Relaxed structures: ScClI2

In ScClI2, a fraction x of the I atoms was replaced by Br. Every composition used one cell of 8 atoms with 4 of these sites, and the atoms and the lattice relaxed.

ScClI2 (C2/m), relaxed in HSE06+D3 (VASP):
{"group": "C2/m", "cell": {"a": 7.193, "b": 11.771, "c": 7.39, "beta": 107.43}, "sites": [["Cl", "4i", 0.1864, 0, 0.1975], ["I", "8j", 0.2495, 0.1746, 0.761], ["Sc", "4g", 0, 0.1588, 0]]}

ScClI2 (C2/m), relaxed in LDA (GPAW):
{"group": "C2/m", "cell": {"a": 6.977, "b": 11.407, "c": 6.948, "beta": 108.47}, "sites": [["Cl", "4i", 0.1961, 0, 0.2101], ["I", "8j", 0.2472, 0.1703, 0.7478], ["Sc", "4g", 0, 0.1593, 0]]}

ScClI2 (C2/m), relaxed in vdW-DF3-opt1 (Quantum ESPRESSO):
{"group": "C2/m", "cell": {"a": 7.05, "b": 11.605, "c": 7.061, "beta": 108.31}, "sites": [["Cl", "4i", 0.1967, 0, 0.2088], ["I", "8j", 0.2496, 0.1703, 0.7504], ["Sc", "4g", 0, 0.1589, 0]]}

ScClI2 (C2/m), relaxed in r2SCAN+rVV10 (VASP):
{"group": "C2/m", "cell": {"a": 7.138, "b": 11.725, "c": 7.162, "beta": 108.19}, "sites": [["Cl", "4i", 0.1934, 0, 0.2061], ["I", "8j", 0.2492, 0.1715, 0.753], ["Sc", "4g", 0, 0.1588, 0]]}

ScClI2 (C2/m), relaxed in rev-vdW-DF2 (CP2K):
{"group": "C2/m", "cell": {"a": 7.126, "b": 11.714, "c": 7.169, "beta": 107.89}, "sites": [["Cl", "4i", 0.1935, 0, 0.206], ["I", "8j", 0.2488, 0.3292, 0.2471], ["Sc", "4g", 0, 0.1586, 0]]}

Sc2Cl2I3Br (P1), relaxed in rVV10 (our DFT code):
8
Lattice="3.5926 -5.8579 -0.1002 3.4416 5.7668 0.1342 -2.1961 0.1646 6.6396" pbc="T T T"
Cl 0.95 -0.041 1.375
I 4.746 -2.082 1.715
I 4.671 1.841 1.719
I 0.185 -1.783 4.897
Cl 3.928 0.084 5.213
Br 0.025 2.231 5.166
Sc 1.393 -3.843 6.546
Sc 1.259 4.051 6.704

Sc2Cl2I3Br (P1), relaxed in LDA (GPAW):
8
Lattice="3.5045 -5.6935 -0.0941 3.348 5.5992 0.1326 -2.1343 0.1606 6.4909" pbc="T T T"
Cl 0.927 -0.039 1.342
I 4.634 -2.025 1.688
I 4.553 1.786 1.69
I 0.177 -1.742 4.781
Br 0.017 2.173 5.046
Cl 3.838 0.075 5.101
Sc 1.365 -3.732 6.405
Sc 1.228 3.929 6.555

ScClIBr (C2), relaxed in rVV10 (our DFT code):
{"group": "C2", "cell": {"a": 6.9, "b": 11.479, "c": 6.823, "beta": 105.51}, "sites": [["Br", "4c", 0.2367, 0.6726, 0.2248], ["Cl", "4c", 0.1929, 0.9977, 0.2156], ["I", "4c", 0.2378, 0.332, 0.2675], ["Sc", "2a", 0, 0.1598, 0], ["Sc", "2a", 0, 0.8356, 0]]}

ScClIBr (C2), relaxed in r2SCAN+D3(BJ) (our DFT code):
{"group": "C2", "cell": {"a": 6.885, "b": 11.446, "c": 6.911, "beta": 105.14}, "sites": [["Br", "4c", 0.2368, 0.6748, 0.2187], ["Cl", "4c", 0.1886, 0.9977, 0.2096], ["I", "4c", 0.2388, 0.3297, 0.2625], ["Sc", "2a", 0, 0.1599, 0], ["Sc", "2a", 0, 0.8358, 0]]}

ScClIBr (C2), relaxed in LDA (GPAW):
{"group": "C2", "cell": {"a": 6.717, "b": 11.147, "c": 6.672, "beta": 105.49}, "sites": [["Br", "4c", 0.2379, 0.6728, 0.2252], ["Cl", "4c", 0.1935, 0.9975, 0.2152], ["I", "4c", 0.2396, 0.3319, 0.2686], ["Sc", "2a", 0, 0.1601, 0], ["Sc", "2a", 0, 0.8353, 0]]}

ScClIBr (C2), relaxed in vdW-DF3-opt1 (Quantum ESPRESSO):
{"group": "C2", "cell": {"a": 6.799, "b": 11.338, "c": 6.79, "beta": 105.54}, "sites": [["Br", "4c", 0.2372, 0.6731, 0.2235], ["Cl", "4c", 0.194, 0.9977, 0.2138], ["I", "4c", 0.2386, 0.3316, 0.2658], ["Sc", "2a", 0, 0.1598, 0], ["Sc", "2a", 0, 0.8357, 0]]}

ScClIBr (C2), relaxed in r2SCAN+rVV10 (VASP):
{"group": "C2", "cell": {"a": 6.873, "b": 11.447, "c": 6.881, "beta": 105.34}, "sites": [["Br", "4c", 0.2369, 0.6741, 0.2203], ["Cl", "4c", 0.1909, 0.9977, 0.2112], ["I", "4c", 0.2388, 0.3303, 0.2639], ["Sc", "2a", 0, 0.1599, 0], ["Sc", "2a", 0, 0.8359, 0]]}

ScClIBr (C2), relaxed in rev-vdW-DF2 (CP2K):
{"group": "C2", "cell": {"a": 6.858, "b": 11.43, "c": 6.865, "beta": 104.61}, "sites": [["Br", "4c", 0.2333, 0.6734, 0.2206], ["Cl", "4c", 0.1894, 0.9977, 0.2112], ["I", "4c", 0.2349, 0.331, 0.2645], ["Sc", "2a", 0, 0.1598, 0], ["Sc", "2a", 0, 0.8361, 0]]}

Sc2Cl2IBr3 (P1), relaxed in rVV10 (our DFT code):
8
Lattice="3.3294 -5.6466 0.013 3.4799 5.7379 0.0003 -2.1446 -0.0364 6.3907" pbc="T T T"
Sc 3.333 -3.773 0.041
Sc 3.457 3.897 0.031
Br 4.558 -1.893 1.515
Cl 0.907 0.012 1.46
Br 4.633 2.08 1.592
I 0.172 1.854 4.704
Br 0.018 -1.991 4.874
Cl 3.726 0.07 5.008

Sc2Cl2IBr3 (P1), relaxed in r2SCAN+D3(BJ) (our DFT code):
8
Lattice="3.3238 -5.6324 0.0239 3.461 5.7157 -0.0082 -2.1346 -0.0447 6.4741" pbc="T T T"
Sc 3.324 -3.766 0.048
Sc 3.443 3.88 0.024
Cl 0.886 0.014 1.445
Br 4.564 -1.923 1.51
Br 4.627 2.09 1.572
I 0.152 1.864 4.785
Br 0.016 -2.01 4.985
Cl 3.725 0.051 5.116

Sc2Cl2IBr3 (P1), relaxed in LDA (GPAW):
8
Lattice="3.2364 -5.4841 0.0217 3.3882 5.5761 -0.0004 -2.078 -0.042 6.2387" pbc="T T T"
Sc 3.241 -3.66 0.045
Sc 3.365 3.784 0.03
Cl 0.879 0.012 1.429
Br 4.438 -1.843 1.495
Br 4.517 2.029 1.566
I 0.176 1.791 4.582
Br 0.021 -1.938 4.757
Cl 3.628 0.066 4.898

ScClBr2 (C2/m), relaxed in LDA (GPAW):
{"group": "C2/m", "cell": {"a": 6.507, "b": 10.934, "c": 6.394, "beta": 109.04}, "sites": [["Br", "8j", 0.2464, 0.1716, 0.7515], ["Cl", "4i", 0.2124, 0, 0.2328], ["Sc", "4g", 0, 0.1645, 0]]}

ScClBr2 (C2/m), relaxed in r2SCAN+rVV10 (VASP):
{"group": "C2/m", "cell": {"a": 6.655, "b": 11.212, "c": 6.593, "beta": 109.1}, "sites": [["Br", "8j", 0.2463, 0.1729, 0.7561], ["Cl", "4i", 0.2111, 0, 0.228], ["Sc", "4g", 0, 0.1642, 0]]}
